Relaxed structures from a DFT study of AlMe3 adsorbed on bare C54-TiSi2(001)

They can include metastable forms and reference structures, such as a clean host or a free molecule. Learned potentials proposed many of the starting structures, and made any amorphous part.

A slab (64 Si and 32 Ti atoms), relaxed in vdW-DF2 with the first 48 atoms held:
96
Lattice="12.8861 0 0 -1.8106 12.8293 0 0 0 27.729" pbc="T T F"
Si 5.096 0.261 5.135
Ti 2.303 0.802 5.135
Si 12.396 1.342 5.135
Si 9.702 1.865 5.135
Ti 6.909 2.405 5.135
Si 4.116 2.946 5.135
Si 1.421 3.468 5.135
Ti 11.515 4.009 5.135
Si 8.722 4.55 5.135
Si 6.028 5.072 5.135
Ti 3.235 5.613 5.135
Si 0.442 6.154 5.135
Si 10.634 6.676 5.135
Ti 7.841 7.217 5.135
Si 5.048 7.757 5.135
Si 2.354 8.28 5.135
Ti -0.44 8.82 5.135
Si 9.654 9.361 5.135
Si 6.959 9.883 5.135
Ti 4.166 10.424 5.135
Si 1.373 10.964 5.135
Si -1.321 11.486 5.135
Ti 8.773 12.027 5.135
Si 5.979 12.568 5.135
Ti 0 0 7.319
Si 10.093 0.541 7.319
Si 7.399 1.063 7.319
Ti 4.606 1.604 7.319
Si 1.813 2.144 7.319
Si 12.005 2.666 7.319
Ti 9.212 3.207 7.319
Si 6.419 3.749 7.319
Si 3.725 4.27 7.319
Ti 0.931 4.811 7.319
Si 11.025 5.352 7.319
Si 8.331 5.873 7.319
Ti 5.538 6.415 7.319
Si 2.745 6.956 7.319
Si 0.05 7.478 7.319
Ti 10.144 8.019 7.319
Si 7.35 8.559 7.319
Si 4.656 9.081 7.319
Ti 1.864 9.622 7.319
Si -0.929 10.163 7.319
Si 9.262 10.685 7.319
Ti 6.469 11.226 7.319
Si 3.677 11.766 7.319
Si 0.982 12.288 7.319
Si 1.875 5.853 9.426
Si 5.635 10.144 9.449
Si 0.97 1.046 9.459
Si 8.323 2.153 9.494
Si 5.434 2.683 9.482
Ti 2.777 3.198 9.542
Si -0.022 3.762 9.488
Si 10.152 4.261 9.537
Ti 7.359 4.766 9.503
Si 4.551 5.429 9.507
Ti -0.853 6.413 9.494
Si 6.596 7.351 9.466
Ti 3.746 8.079 9.527
Si 11.072 9.059 9.516
Si 2.749 10.73 9.477
Si 7.453 12.247 9.524
Ti 6.426 0.008 9.583
Si 3.66 0.611 9.566
Ti 11.044 1.607 9.564
Si 9.269 6.937 9.593
Si 1.019 8.568 9.585
Ti 0.047 11.206 9.559
Si 10.082 11.773 9.553
Ti 8.31 9.599 9.652
Si 6.849 2.475 11.429
Ti 6.168 8.709 11.534
Si 4.145 10.31 11.49
Ti 8.83 0.847 11.644
Ti 0.328 2.364 11.556
Ti 4.816 4.07 11.6
Ti 1.595 7.052 11.593
Si 11.732 8.002 11.639
Ti 10.853 10.478 11.643
Si -0.579 12.781 11.631
Si 11.591 0.097 11.723
Si 10.272 3.089 11.711
Si 0.022 4.977 11.661
Ti 10.263 5.693 11.677
Si 6.614 6.088 11.658
Si 4.271 6.733 11.703
Si 6.72 11.21 11.75
Ti 2.22 12 11.665
Si 0.819 9.594 11.811
Si 3.159 1.686 11.855
Si 8.544 7.527 12.094
Si 2.293 3.893 12.215
Si 6.417 0.03 12.298
Si 8.498 9.788 12.599

A slab (64 Si and 32 Ti atoms), relaxed in optB88-vdW with the first 48 atoms held:
96
Lattice="12.6778 0 0 -1.7814 12.6219 0 0 0 27.2808" pbc="T T F"
Si 5.014 0.257 5.052
Ti 2.265 0.789 5.052
Si 12.195 1.321 5.052
Si 9.545 1.835 5.052
Ti 6.797 2.366 5.052
Si 4.05 2.899 5.052
Si 1.398 3.412 5.052
Ti 11.329 3.945 5.052
Si 8.581 4.476 5.052
Si 5.93 4.99 5.052
Ti 3.183 5.522 5.052
Si 0.434 6.054 5.052
Si 10.462 6.568 5.052
Ti 7.714 7.1 5.052
Si 4.966 7.632 5.052
Si 2.316 8.146 5.052
Ti -0.433 8.677 5.052
Si 9.498 9.21 5.052
Si 6.847 9.723 5.052
Ti 4.099 10.256 5.052
Si 1.351 10.787 5.052
Si -1.299 11.3 5.052
Ti 8.631 11.833 5.052
Si 5.883 12.365 5.052
Ti 0 0 7.201
Si 9.93 0.532 7.201
Si 7.279 1.046 7.201
Ti 4.532 1.578 7.201
Si 1.783 2.11 7.201
Si 11.811 2.623 7.201
Ti 9.063 3.156 7.201
Si 6.315 3.688 7.201
Si 3.665 4.201 7.201
Ti 0.916 4.733 7.201
Si 10.847 5.265 7.201
Si 8.196 5.779 7.201
Ti 5.448 6.311 7.201
Si 2.701 6.843 7.201
Si 0.049 7.357 7.201
Ti 9.98 7.889 7.201
Si 7.231 8.421 7.201
Si 4.581 8.934 7.201
Ti 1.834 9.466 7.201
Si -0.914 9.999 7.201
Si 9.113 10.512 7.201
Ti 6.364 11.045 7.201
Si 3.617 11.576 7.201
Si 0.966 12.089 7.201
Si 0.927 1.05 9.33
Si 8.243 2.049 9.336
Si 5.352 2.667 9.328
Ti 2.716 3.154 9.339
Si -0.04 3.716 9.342
Si 4.514 5.289 9.34
Si 6.396 7.327 9.345
Ti 8.19 9.46 9.315
Si 5.425 10.022 9.344
Si 9.994 11.558 9.35
Si 3.604 0.595 9.444
Ti 10.866 1.577 9.446
Si 9.958 4.218 9.4
Ti 7.27 4.725 9.408
Si 1.847 5.714 9.355
Ti 11.78 6.307 9.367
Si 9.052 6.878 9.375
Ti 3.638 7.901 9.403
Si 0.936 8.378 9.354
Si 10.941 8.902 9.362
Si 2.773 10.531 9.379
Ti 0.051 11.022 9.436
Si 7.326 12.012 9.382
Ti 6.343 0.012 9.473
Si 6.855 2.53 11.232
Ti 0.288 2.341 11.429
Ti 1.474 6.989 11.446
Ti 5.938 8.649 11.442
Si 11.452 0.064 11.497
Ti 8.711 0.715 11.506
Si 10.066 3.073 11.536
Ti 4.798 3.998 11.48
Si -0.419 4.892 11.478
Ti 9.578 5.647 11.514
Si 6.774 6.14 11.481
Si 4.248 6.522 11.479
Si 11.307 7.665 11.53
Si 8.635 8.271 11.533
Si 0.57 9.43 11.529
Si 3.156 9.366 11.527
Ti 10.536 10.238 11.467
Ti 2.17 11.823 11.507
Si -0.466 12.59 11.477
Si 2.076 4.266 11.586
Si 7.847 10.669 11.577
Si 5.337 11.121 11.557
Si 3.053 1.97 11.672
Si 6.09 0.478 12.251
